Relaxed structures from a DFT study of an adlayer of CHC on Si-terminated CoSi2(111)

They can include metastable forms and reference structures, such as a clean host or a free molecule. Learned potentials proposed many of the starting structures, and made any amorphous part.

A slab (C10Co36H5Si72), relaxed in rev-vdW-DF2 with the first 54 atoms held:
123
Lattice="11.3475 0 0 -5.6737 9.8272 0 0 0 30" pbc="T T F"
Si 0 2.184 6
Si 3.783 2.184 6
Si 7.565 2.184 6
Si -1.891 5.46 6
Si 1.891 5.46 6
Si 5.674 5.46 6
Si -3.782 8.735 6
Si 0 8.735 6
Si 3.783 8.735 6
Co 1.891 1.092 6.772
Co 5.674 1.092 6.772
Co 9.456 1.092 6.772
Co 0 4.368 6.772
Co 3.783 4.368 6.772
Co 7.565 4.368 6.772
Co -1.891 7.643 6.772
Co 1.891 7.643 6.772
Co 5.674 7.643 6.772
Si 0 0 7.544
Si 3.783 0 7.544
Si 7.565 0 7.544
Si -1.891 3.276 7.544
Si 1.891 3.276 7.544
Si 5.674 3.276 7.544
Si -3.783 6.552 7.544
Si 0 6.552 7.544
Si 3.783 6.552 7.544
Si 1.891 1.092 9.088
Si 5.674 1.092 9.088
Si 9.456 1.092 9.088
Si 0 4.368 9.088
Si 3.783 4.368 9.088
Si 7.565 4.368 9.088
Si -1.891 7.643 9.088
Si 1.891 7.643 9.088
Si 5.674 7.643 9.088
Co 0 0 9.861
Co 3.783 0 9.861
Co 7.565 0 9.861
Co -1.891 3.276 9.861
Co 1.891 3.276 9.861
Co 5.674 3.276 9.861
Co -3.783 6.552 9.861
Co 0 6.552 9.861
Co 3.783 6.552 9.861
Si 0 2.184 10.633
Si 3.783 2.184 10.633
Si 7.565 2.184 10.633
Si -1.891 5.46 10.633
Si 1.891 5.46 10.633
Si 5.674 5.46 10.633
Si -3.782 8.735 10.633
Si 0 8.735 10.633
Si 3.783 8.735 10.633
Si 0.017 0.007 12.187
Si 3.78 0.009 12.178
Si 1.892 3.277 12.179
Si 5.691 3.285 12.179
Si 9.457 3.265 12.178
Si 0.002 6.53 12.176
Si 7.556 6.542 12.184
Si 3.784 6.56 12.186
Si 1.893 9.8 12.179
Co 3.794 2.208 12.943
Co 7.575 2.153 12.936
Co -1.893 5.448 12.933
Co -0.017 8.708 12.936
Co 0.001 2.199 12.961
Co 1.894 5.447 12.952
Co 5.657 5.468 12.978
Co -3.768 8.726 12.95
Co 3.808 8.747 12.965
Si 1.904 1.095 13.697
Si 5.67 1.076 13.68
Si 7.558 4.348 13.684
Si 1.897 7.645 13.686
Si 9.467 1.094 13.757
Si -0.006 4.383 13.752
Si 3.771 4.375 13.76
Si -1.905 7.615 13.75
Si 5.689 7.649 13.761
Si 7.552 2.11 15.221
Si -0.012 2.21 15.239
Si 3.836 2.209 15.214
Si -1.903 5.441 15.218
Si 1.875 5.426 15.232
Si -3.733 8.739 15.243
Si -0.048 8.698 15.204
Si 5.639 5.44 15.266
Si 3.811 8.746 15.254
Co 5.656 1.046 15.97
Co 1.917 1.108 15.987
Co 7.512 4.312 15.961
Co 1.9 7.671 15.965
Co 9.469 1.17 16.139
Co -0.017 4.459 16.141
Co -1.966 7.571 16.138
Co 5.7 7.71 16.111
Co 3.719 4.387 16.177
Si 0.071 0.077 16.696
Si 9.361 3.355 16.695
Si 7.51 6.405 16.703
Si 0.086 6.665 16.717
Si 3.754 0.13 16.793
Si 1.92 3.181 16.787
Si 5.75 3.168 16.802
Si 3.651 6.599 16.792
Si 1.747 9.775 16.811
C 8.857 0.349 17.811
C 5.066 6.995 17.831
C -1.645 8.523 17.832
C 0.577 3.703 17.866
C 4.198 3.976 17.863
C 10.153 0.579 18.07
C -0.736 3.902 18.077
C 6.37 7.148 18.08
C -1.113 7.305 18.072
C 5.045 3.441 18.661
H 10.522 1.181 18.911
H -1.147 4.46 18.927
H -1.403 6.666 18.916
H 6.818 7.735 18.894
H 5.384 3.133 19.64

A slab (C12Co36H6Si72), relaxed in rev-vdW-DF2 with the first 54 atoms held:
126
Lattice="11.3475 0 0 -5.6737 9.8272 0 0 0 30" pbc="T T F"
Si 0 2.184 6
Si 3.783 2.184 6
Si 7.565 2.184 6
Si -1.891 5.46 6
Si 1.891 5.46 6
Si 5.674 5.46 6
Si -3.782 8.735 6
Si 0 8.735 6
Si 3.783 8.735 6
Co 1.891 1.092 6.772
Co 5.674 1.092 6.772
Co 9.456 1.092 6.772
Co 0 4.368 6.772
Co 3.783 4.368 6.772
Co 7.565 4.368 6.772
Co -1.891 7.643 6.772
Co 1.891 7.643 6.772
Co 5.674 7.643 6.772
Si 0 0 7.544
Si 3.783 0 7.544
Si 7.565 0 7.544
Si -1.891 3.276 7.544
Si 1.891 3.276 7.544
Si 5.674 3.276 7.544
Si -3.783 6.552 7.544
Si 0 6.552 7.544
Si 3.783 6.552 7.544
Si 1.891 1.092 9.088
Si 5.674 1.092 9.088
Si 9.456 1.092 9.088
Si 0 4.368 9.088
Si 3.783 4.368 9.088
Si 7.565 4.368 9.088
Si -1.891 7.643 9.088
Si 1.891 7.643 9.088
Si 5.674 7.643 9.088
Co 0 0 9.861
Co 3.783 0 9.861
Co 7.565 0 9.861
Co -1.891 3.276 9.861
Co 1.891 3.276 9.861
Co 5.674 3.276 9.861
Co -3.783 6.552 9.861
Co 0 6.552 9.861
Co 3.783 6.552 9.861
Si 0 2.184 10.633
Si 3.783 2.184 10.633
Si 7.565 2.184 10.633
Si -1.891 5.46 10.633
Si 1.891 5.46 10.633
Si 5.674 5.46 10.633
Si -3.782 8.735 10.633
Si 0 8.735 10.633
Si 3.783 8.735 10.633
Si 0.005 0.016 12.186
Si -1.886 3.292 12.186
Si 1.888 3.258 12.175
Si 5.697 3.268 12.188
Si -0.004 6.533 12.174
Si 3.806 6.544 12.188
Si -3.778 6.568 12.186
Si -1.895 9.809 12.175
Si 1.914 9.82 12.188
Co 3.781 2.164 12.913
Co 1.889 5.44 12.913
Co -0.002 8.716 12.913
Co -0.006 2.2 12.97
Co 7.596 2.178 12.969
Co -1.898 5.476 12.97
Co 5.704 5.453 12.969
Co 3.813 8.729 12.969
Co -3.789 8.752 12.97
Si 5.678 1.075 13.668
Si -0.004 4.382 13.75
Si 3.786 4.351 13.668
Si 1.895 7.626 13.668
Si -1.895 7.658 13.75
Si 1.887 1.107 13.75
Si 9.473 1.076 13.768
Si 7.582 4.352 13.768
Si 5.69 7.628 13.768
Si 3.805 2.137 15.188
Si -0.011 2.201 15.246
Si 1.914 5.413 15.188
Si -1.902 5.477 15.246
Si 0.022 8.688 15.188
Si -3.793 8.753 15.246
Si 7.555 2.147 15.265
Si 5.663 5.423 15.265
Si 3.772 8.698 15.266
Co 5.711 1.064 15.945
Co 3.82 4.339 15.945
Co 1.929 7.615 15.945
Co 1.885 1.185 16.113
Co -0.007 4.461 16.112
Co -1.898 7.737 16.113
Co 9.502 1.074 16.163
Co 7.611 4.35 16.163
Co 5.72 7.625 16.163
Si -1.867 3.249 16.711
Si -3.759 6.524 16.711
Si -5.65 9.8 16.711
Si 3.938 0.106 16.768
Si 5.577 3.177 16.809
Si 2.047 3.382 16.768
Si 3.686 6.453 16.81
Si 0.156 6.658 16.768
Si 1.795 9.728 16.809
C 2.516 0.398 17.808
C 0.625 3.675 17.808
C -1.267 6.95 17.808
C 9.004 0.743 17.863
C 7.111 4.021 17.863
C 5.221 7.295 17.863
C 1.204 0.565 18.076
C -0.688 3.842 18.076
C -2.579 7.115 18.077
C 8.156 0.252 18.682
C 6.262 3.531 18.681
C 4.373 6.803 18.681
H 0.818 1.167 18.912
H -1.074 4.446 18.91
H -2.965 7.715 18.914
H 7.784 0.004 19.665
H 5.886 3.29 19.665
H 4 6.558 19.665

A slab (C12Co36H6Si72), relaxed in rev-vdW-DF2 with the first 54 atoms held:
126
Lattice="11.3475 0 0 -5.6737 9.8272 0 0 0 30" pbc="T T F"
Si 0 2.184 6
Si 3.783 2.184 6
Si 7.565 2.184 6
Si -1.891 5.46 6
Si 1.891 5.46 6
Si 5.674 5.46 6
Si -3.782 8.735 6
Si 0 8.735 6
Si 3.783 8.735 6
Co 1.891 1.092 6.772
Co 5.674 1.092 6.772
Co 9.456 1.092 6.772
Co 0 4.368 6.772
Co 3.783 4.368 6.772
Co 7.565 4.368 6.772
Co -1.891 7.643 6.772
Co 1.891 7.643 6.772
Co 5.674 7.643 6.772
Si 0 0 7.544
Si 3.783 0 7.544
Si 7.565 0 7.544
Si -1.891 3.276 7.544
Si 1.891 3.276 7.544
Si 5.674 3.276 7.544
Si -3.783 6.552 7.544
Si 0 6.552 7.544
Si 3.783 6.552 7.544
Si 1.891 1.092 9.088
Si 5.674 1.092 9.088
Si 9.456 1.092 9.088
Si 0 4.368 9.088
Si 3.783 4.368 9.088
Si 7.565 4.368 9.088
Si -1.891 7.643 9.088
Si 1.891 7.643 9.088
Si 5.674 7.643 9.088
Co 0 0 9.861
Co 3.783 0 9.861
Co 7.565 0 9.861
Co -1.891 3.276 9.861
Co 1.891 3.276 9.861
Co 5.674 3.276 9.861
Co -3.783 6.552 9.861
Co 0 6.552 9.861
Co 3.783 6.552 9.861
Si 0 2.184 10.633
Si 3.783 2.184 10.633
Si 7.565 2.184 10.633
Si -1.891 5.46 10.633
Si 1.891 5.46 10.633
Si 5.674 5.46 10.633
Si -3.782 8.735 10.633
Si 0 8.735 10.633
Si 3.783 8.735 10.633
Si -0.007 0.015 12.177
Si 5.673 3.25 12.182
Si -1.897 3.297 12.184
Si 1.888 3.278 12.181
Si 3.795 6.528 12.181
Si -3.766 6.573 12.179
Si -0.001 6.565 12.186
Si -1.883 9.815 12.18
Si 1.897 9.823 12.187
Co 3.772 2.158 12.939
Co 5.707 5.434 12.923
Co 3.778 8.709 12.932
Co -0.005 2.209 12.951
Co 7.564 2.18 12.96
Co -1.883 5.487 12.971
Co 1.879 5.463 12.951
Co 0.005 8.743 12.974
Co -3.78 8.764 12.952
Si 9.458 1.071 13.697
Si 3.789 4.362 13.663
Si 7.59 4.355 13.75
Si 1.89 7.636 13.747
Si 5.686 7.623 13.68
Si 1.87 1.108 13.756
Si 5.671 1.101 13.751
Si -0.003 4.379 13.766
Si -1.898 7.669 13.758
Si -0.046 2.178 15.229
Si 3.767 2.17 15.209
Si 1.937 5.443 15.238
Si 5.71 5.408 15.201
Si -1.918 5.471 15.246
Si 3.797 8.668 15.215
Si -3.833 8.755 15.232
Si 7.539 2.166 15.258
Si 0.053 8.746 15.256
Co 3.812 4.367 15.939
Co 9.454 1.035 15.979
Co 5.689 7.594 15.967
Co 1.824 1.181 16.127
Co -0.017 4.444 16.125
Co 7.637 4.356 16.146
Co 1.893 7.649 16.141
Co -1.914 7.753 16.112
Co 5.649 1.136 16.154
Si 3.792 0.08 16.673
Si 9.47 3.138 16.734
Si 0.035 6.603 16.67
Si 7.508 6.571 16.728
Si 5.589 9.732 16.745
Si 7.665 0.01 16.815
Si 5.579 3.337 16.811
Si 2.045 3.383 16.765
Si 3.914 6.466 16.792
C 2.48 0.444 17.843
C 0.636 3.678 17.821
C -1.284 6.977 17.825
C 2.397 7.338 17.84
C 6.087 0.754 17.859
C 7.126 4.146 17.862
C 1.167 0.556 18.087
C -0.679 3.8 18.072
C -2.587 7.168 18.078
C 6.933 0.274 18.687
C 6.205 3.777 18.672
C 3.24 6.849 18.668
H 0.73 1.111 18.928
H -1.102 4.38 18.905
H -2.98 7.774 18.905
H 7.289 0.002 19.669
H 5.796 3.622 19.661
H 3.615 6.62 19.654

A slab (C12Co36H6Si72), relaxed in rev-vdW-DF2 with the first 54 atoms held:
126
Lattice="11.3475 0 0 -5.6737 9.8272 0 0 0 30" pbc="T T F"
Si 0 2.184 6
Si 3.783 2.184 6
Si 7.565 2.184 6
Si -1.891 5.46 6
Si 1.891 5.46 6
Si 5.674 5.46 6
Si -3.782 8.735 6
Si 0 8.735 6
Si 3.783 8.735 6
Co 1.891 1.092 6.772
Co 5.674 1.092 6.772
Co 9.456 1.092 6.772
Co 0 4.368 6.772
Co 3.783 4.368 6.772
Co 7.565 4.368 6.772
Co -1.891 7.643 6.772
Co 1.891 7.643 6.772
Co 5.674 7.643 6.772
Si 0 0 7.544
Si 3.783 0 7.544
Si 7.565 0 7.544
Si -1.891 3.276 7.544
Si 1.891 3.276 7.544
Si 5.674 3.276 7.544
Si -3.783 6.552 7.544
Si 0 6.552 7.544
Si 3.783 6.552 7.544
Si 1.891 1.092 9.088
Si 5.674 1.092 9.088
Si 9.456 1.092 9.088
Si 0 4.368 9.088
Si 3.783 4.368 9.088
Si 7.565 4.368 9.088
Si -1.891 7.643 9.088
Si 1.891 7.643 9.088
Si 5.674 7.643 9.088
Co 0 0 9.861
Co 3.783 0 9.861
Co 7.565 0 9.861
Co -1.891 3.276 9.861
Co 1.891 3.276 9.861
Co 5.674 3.276 9.861
Co -3.783 6.552 9.861
Co 0 6.552 9.861
Co 3.783 6.552 9.861
Si 0 2.184 10.633
Si 3.783 2.184 10.633
Si 7.565 2.184 10.633
Si -1.891 5.46 10.633
Si 1.891 5.46 10.633
Si 5.674 5.46 10.633
Si -3.782 8.735 10.633
Si 0 8.735 10.633
Si 3.783 8.735 10.633
Si 0.002 0.013 12.183
Si -1.89 3.291 12.188
Si 1.884 3.258 12.173
Si 5.689 3.271 12.187
Si -0.006 6.536 12.176
Si -3.78 6.565 12.186
Si 3.809 6.554 12.185
Si -1.9 9.806 12.174
Si 1.908 9.826 12.188
Co 3.776 2.159 12.914
Co 1.898 5.448 12.898
Co -0.008 8.715 12.918
Co -0.01 2.197 12.968
Co 7.589 2.183 12.97
Co -1.898 5.472 12.977
Co 5.699 5.456 12.974
Co -3.793 8.748 12.971
Co 3.808 8.736 12.973
Si 5.672 1.077 13.669
Si 3.782 4.347 13.662
Si 0.005 4.385 13.736
Si 1.894 7.632 13.671
Si 1.882 1.101 13.751
Si 9.463 1.084 13.766
Si 7.575 4.354 13.774
Si 5.681 7.632 13.769
Si -1.901 7.656 13.751
Si 3.787 2.141 15.194
Si 0.007 2.206 15.242
Si 1.915 5.435 15.165
Si 0.008 8.691 15.191
Si -3.813 8.756 15.246
Si 7.536 2.142 15.26
Si 5.656 5.429 15.264
Si -1.906 5.463 15.254
Si 3.751 8.701 15.269
Co 5.695 1.066 15.946
Co 3.808 4.337 15.939
Co 1.913 7.613 15.956
Co 1.868 1.19 16.137
Co 0.02 4.462 16.091
Co -1.92 7.736 16.113
Co 9.485 1.095 16.154
Co 7.601 4.352 16.18
Co 5.703 7.633 16.168
Si 9.453 3.259 16.727
Si 1.984 3.387 16.699
Si 7.571 6.528 16.701
Si 0.122 6.657 16.749
Si 5.672 9.811 16.715
Si 3.929 0.1 16.767
Si 5.569 3.18 16.791
Si 3.675 6.447 16.808
Si 1.781 9.734 16.811
C 2.495 0.373 17.797
C -1.295 6.936 17.807
C 9.002 0.752 17.855
C -0.578 3.728 17.855
C 7.064 4.039 17.873
C 5.206 7.297 17.865
C 1.189 0.571 18.078
C 0.717 3.993 18.06
C -2.599 7.105 18.082
C 8.151 0.251 18.668
C 6.208 3.555 18.685
C 4.361 6.795 18.682
H 0.82 1.173 18.921
H 1.118 4.62 18.87
H -2.988 7.68 18.934
H 7.799 -0.001 19.659
H 5.804 3.325 19.659
H 4.002 6.548 19.671

A slab (C12Co36H6Si72), relaxed in rev-vdW-DF2 with the first 54 atoms held:
126
Lattice="11.3475 0 0 -5.6737 9.8272 0 0 0 30" pbc="T T F"
Si 0 2.184 6
Si 3.783 2.184 6
Si 7.565 2.184 6
Si -1.891 5.46 6
Si 1.891 5.46 6
Si 5.674 5.46 6
Si -3.782 8.735 6
Si 0 8.735 6
Si 3.783 8.735 6
Co 1.891 1.092 6.772
Co 5.674 1.092 6.772
Co 9.456 1.092 6.772
Co 0 4.368 6.772
Co 3.783 4.368 6.772
Co 7.565 4.368 6.772
Co -1.891 7.643 6.772
Co 1.891 7.643 6.772
Co 5.674 7.643 6.772
Si 0 0 7.544
Si 3.783 0 7.544
Si 7.565 0 7.544
Si -1.891 3.276 7.544
Si 1.891 3.276 7.544
Si 5.674 3.276 7.544
Si -3.783 6.552 7.544
Si 0 6.552 7.544
Si 3.783 6.552 7.544
Si 1.891 1.092 9.088
Si 5.674 1.092 9.088
Si 9.456 1.092 9.088
Si 0 4.368 9.088
Si 3.783 4.368 9.088
Si 7.565 4.368 9.088
Si -1.891 7.643 9.088
Si 1.891 7.643 9.088
Si 5.674 7.643 9.088
Co 0 0 9.861
Co 3.783 0 9.861
Co 7.565 0 9.861
Co -1.891 3.276 9.861
Co 1.891 3.276 9.861
Co 5.674 3.276 9.861
Co -3.783 6.552 9.861
Co 0 6.552 9.861
Co 3.783 6.552 9.861
Si 0 2.184 10.633
Si 3.783 2.184 10.633
Si 7.565 2.184 10.633
Si -1.891 5.46 10.633
Si 1.891 5.46 10.633
Si 5.674 5.46 10.633
Si -3.782 8.735 10.633
Si 0 8.735 10.633
Si 3.783 8.735 10.633
Si 7.552 0.001 12.189
Si 1.896 3.293 12.18
Si 5.672 3.266 12.181
Si 9.454 3.256 12.187
Si -3.768 6.56 12.179
Si -0.011 6.565 12.179
Si 3.805 6.559 12.178
Si -1.902 9.821 12.188
Si 5.671 9.82 12.182
Co 0.021 2.176 12.941
Co -1.899 5.447 12.938
Co 1.905 5.499 12.923
Co 5.697 5.466 12.923
Co 3.77 2.174 12.951
Co 7.554 2.18 12.976
Co -3.791 8.73 12.976
Co -0.019 8.743 12.967
Co 3.776 8.733 12.952
Si 9.466 1.092 13.707
Si 0.016 4.382 13.667
Si 3.788 4.38 13.669
Si 7.567 4.369 13.747
Si -1.896 7.627 13.748
Si 5.661 7.637 13.738
Si 1.894 1.085 13.76
Si 5.659 1.099 13.76
Si 1.884 7.674 13.751
Si 0.061 2.225 15.216
Si 3.749 2.246 15.237
Si -1.862 5.397 15.229
Si 1.913 5.521 15.199
Si 5.682 5.455 15.198
Si -0.005 8.741 15.247
Si 3.806 8.739 15.246
Si 7.571 2.22 15.269
Si -3.796 8.719 15.255
Co 0.054 4.388 15.944
Co 9.48 1.123 15.991
Co 3.785 4.398 15.956
Co 5.588 1.094 16.103
Co -1.943 7.56 16.092
Co 5.597 7.6 16.093
Co 1.83 7.728 16.145
Co 1.883 1.071 16.171
Co 7.545 4.364 16.155
Si 5.588 3.342 16.735
Si 0.003 6.471 16.718
Si 7.52 6.526 16.651
Si -1.94 9.813 16.663
Si 7.679 0.06 16.765
Si 11.255 0.103 16.805
Si -1.731 3.242 16.816
Si 1.907 3.43 16.799
Si 3.726 6.473 16.763
C 6.542 0.937 17.844
C 8.123 4.208 17.848
C -1.599 8.495 17.837
C 5.993 8.505 17.805
C 1.873 1.679 17.865
C 2.312 7.444 17.856
C 6.452 7.264 18.045
C 5.669 1.93 18.066
C -1.16 7.26 18.08
C 1.874 2.671 18.673
C 9.012 3.754 18.654
C 3.141 6.881 18.654
H 4.93 1.948 18.877
H -1.467 6.616 18.912
H 6.13 6.629 18.884
H -1.943 3.588 19.648
H 3.501 6.644 19.646
H 1.853 3.116 19.658

A slab (C14Co36H7Si72), relaxed in rev-vdW-DF2 with the first 54 atoms held:
129
Lattice="11.3475 0 0 -5.6737 9.8272 0 0 0 30" pbc="T T F"
Si 0 2.184 6
Si 3.783 2.184 6
Si 7.565 2.184 6
Si -1.891 5.46 6
Si 1.891 5.46 6
Si 5.674 5.46 6
Si -3.782 8.735 6
Si 0 8.735 6
Si 3.783 8.735 6
Co 1.891 1.092 6.772
Co 5.674 1.092 6.772
Co 9.456 1.092 6.772
Co 0 4.368 6.772
Co 3.783 4.368 6.772
Co 7.565 4.368 6.772
Co -1.891 7.643 6.772
Co 1.891 7.643 6.772
Co 5.674 7.643 6.772
Si 0 0 7.544
Si 3.783 0 7.544
Si 7.565 0 7.544
Si -1.891 3.276 7.544
Si 1.891 3.276 7.544
Si 5.674 3.276 7.544
Si -3.783 6.552 7.544
Si 0 6.552 7.544
Si 3.783 6.552 7.544
Si 1.891 1.092 9.088
Si 5.674 1.092 9.088
Si 9.456 1.092 9.088
Si 0 4.368 9.088
Si 3.783 4.368 9.088
Si 7.565 4.368 9.088
Si -1.891 7.643 9.088
Si 1.891 7.643 9.088
Si 5.674 7.643 9.088
Co 0 0 9.861
Co 3.783 0 9.861
Co 7.565 0 9.861
Co -1.891 3.276 9.861
Co 1.891 3.276 9.861
Co 5.674 3.276 9.861
Co -3.783 6.552 9.861
Co 0 6.552 9.861
Co 3.783 6.552 9.861
Si 0 2.184 10.633
Si 3.783 2.184 10.633
Si 7.565 2.184 10.633
Si -1.891 5.46 10.633
Si 1.891 5.46 10.633
Si 5.674 5.46 10.633
Si -3.782 8.735 10.633
Si 0 8.735 10.633
Si 3.783 8.735 10.633
Si 0 0.009 12.183
Si 7.572 0.012 12.175
Si -1.879 3.295 12.181
Si 1.877 3.27 12.183
Si 5.665 3.265 12.169
Si -0.002 6.519 12.184
Si 7.548 6.546 12.18
Si 3.757 6.553 12.181
Si -1.872 9.81 12.179
Co 3.765 2.17 12.938
Co 7.588 2.203 12.942
Co 5.644 5.438 12.94
Co -3.766 8.744 12.942
Co 0.031 8.702 12.935
Co -0.013 2.195 12.979
Co 1.885 5.435 12.986
Co -1.912 5.463 12.976
Co 3.768 8.749 12.962
Si 5.686 1.085 13.637
Si 5.675 7.638 13.642
Si 1.879 1.091 13.737
Si 7.54 4.382 13.741
Si -1.88 7.652 13.729
Si 9.452 1.101 13.76
Si 3.769 4.34 13.759
Si -0.021 4.376 13.774
Si 1.916 7.618 13.763
Si 3.773 2.14 15.207
Si 7.546 2.235 15.204
Si 5.611 5.444 15.217
Si -3.729 8.747 15.225
Si 0.047 8.709 15.195
Si 3.784 8.779 15.247
Si 0.011 2.156 15.258
Si 1.9 5.437 15.28
Si -1.979 5.478 15.261
Co 5.706 1.08 15.9
Co 5.707 7.66 15.892
Co 1.855 1.102 16.123
Co 7.482 4.435 16.113
Co 1.978 7.589 16.14
Co -1.841 7.717 16.113
Co 9.421 1.125 16.174
Co 3.755 4.286 16.173
Co -0.098 4.409 16.16
Si 7.513 0.093 16.719
Si 5.644 3.155 16.701
Si 9.447 3.28 16.721
Si -0.014 6.579 16.689
Si 7.487 6.629 16.733
Si 3.919 0.06 16.75
Si 1.869 3.253 16.785
Si 3.95 6.631 16.759
Si 5.715 9.7 16.776
C 2.427 0.904 17.817
C 3.915 4.908 17.845
C -2.281 7.318 17.81
C 1.59 8.524 17.823
C 9.927 0.769 17.864
C 8.127 3.688 17.857
C 0.361 4.061 17.867
C 6.817 3.785 18.095
C 1.089 7.295 18.065
C 10.757 0.188 18.649
C 3.353 0.543 18.625
C 4.05 5.934 18.612
C -3.123 6.806 18.624
C 1.216 3.555 18.672
H 1.422 6.649 18.889
H 6.359 4.288 18.957
H 3.808 0.42 19.597
H 4.213 6.368 19.59
H -3.45 6.471 19.597
H 5.451 9.747 19.63
H 1.586 3.291 19.653

A slab (C14Co36H7Si72), relaxed in rev-vdW-DF2 with the first 54 atoms held:
129
Lattice="11.3475 0 0 -5.6737 9.8272 0 0 0 30" pbc="T T F"
Si 0 2.184 6
Si 3.783 2.184 6
Si 7.565 2.184 6
Si -1.891 5.46 6
Si 1.891 5.46 6
Si 5.674 5.46 6
Si -3.782 8.735 6
Si 0 8.735 6
Si 3.783 8.735 6
Co 1.891 1.092 6.772
Co 5.674 1.092 6.772
Co 9.456 1.092 6.772
Co 0 4.368 6.772
Co 3.783 4.368 6.772
Co 7.565 4.368 6.772
Co -1.891 7.643 6.772
Co 1.891 7.643 6.772
Co 5.674 7.643 6.772
Si 0 0 7.544
Si 3.783 0 7.544
Si 7.565 0 7.544
Si -1.891 3.276 7.544
Si 1.891 3.276 7.544
Si 5.674 3.276 7.544
Si -3.783 6.552 7.544
Si 0 6.552 7.544
Si 3.783 6.552 7.544
Si 1.891 1.092 9.088
Si 5.674 1.092 9.088
Si 9.456 1.092 9.088
Si 0 4.368 9.088
Si 3.783 4.368 9.088
Si 7.565 4.368 9.088
Si -1.891 7.643 9.088
Si 1.891 7.643 9.088
Si 5.674 7.643 9.088
Co 0 0 9.861
Co 3.783 0 9.861
Co 7.565 0 9.861
Co -1.891 3.276 9.861
Co 1.891 3.276 9.861
Co 5.674 3.276 9.861
Co -3.783 6.552 9.861
Co 0 6.552 9.861
Co 3.783 6.552 9.861
Si 0 2.184 10.633
Si 3.783 2.184 10.633
Si 7.565 2.184 10.633
Si -1.891 5.46 10.633
Si 1.891 5.46 10.633
Si 5.674 5.46 10.633
Si -3.782 8.735 10.633
Si 0 8.735 10.633
Si 3.783 8.735 10.633
Si 3.788 0.019 12.179
Si 1.875 3.269 12.177
Si 5.693 3.292 12.188
Si 9.426 3.279 12.185
Si -3.769 6.538 12.179
Si 3.795 6.535 12.182
Si 0.002 6.564 12.181
Si -5.67 9.822 12.171
Si 1.901 9.826 12.187
Co -0.041 2.189 12.936
Co 3.794 2.213 12.933
Co 1.89 5.44 12.947
Co -3.768 8.724 12.923
Co 3.805 8.723 12.943
Co 7.555 2.177 12.995
Co -1.878 5.456 12.964
Co 5.695 5.464 12.987
Co -0.014 8.76 12.964
Si 1.883 1.098 13.634
Si 1.889 7.642 13.649
Si -0.001 4.363 13.744
Si 3.788 4.386 13.743
Si -1.892 7.649 13.735
Si 5.651 1.113 13.772
Si 9.438 1.069 13.753
Si 7.581 4.367 13.768
Si 5.695 7.655 13.753
Si -0.037 2.152 15.2
Si 3.715 2.232 15.199
Si 1.849 5.447 15.233
Si -1.851 5.518 15.242
Si 3.814 8.693 15.224
Si -3.758 8.764 15.201
Si 7.544 2.148 15.299
Si 5.668 5.519 15.265
Si -0.038 8.806 15.251
Co 1.855 1.116 15.895
Co 1.865 7.65 15.902
Co 9.408 0.99 16.11
Co 0.01 4.335 16.145
Co 3.797 4.432 16.12
Co 7.654 4.354 16.114
Co -1.89 7.648 16.121
Co 5.554 1.145 16.191
Co 5.73 7.682 16.18
Si -1.863 3.254 16.649
Si 0.095 0.053 16.719
Si 5.626 3.289 16.722
Si -3.763 6.57 16.722
Si 3.619 0.113 16.812
Si 1.86 3.161 16.768
Si 3.639 6.614 16.781
Si 0.068 6.658 16.762
Si 1.85 9.714 16.75
C 3.358 4.039 17.822
C 6.679 4.22 17.836
C -0.024 4.94 17.837
C -2.102 8.179 17.827
C 6.104 0.835 17.871
C 9.74 1.951 17.853
C 5.134 7.486 17.858
C 10.282 0.758 18.101
C 7.534 5.227 18.086
C 6.965 0.284 18.642
C 2.581 3.415 18.628
C 0.02 5.938 18.638
C 4.214 7.055 18.641
C -2.259 9.156 18.645
H 8.248 5.251 18.921
H 10.063 0.106 18.957
H 7.372 0.057 19.616
H 2.252 3.116 19.613
H 0.023 6.394 19.618
H 3.793 6.881 19.622
H -2.445 9.553 19.634
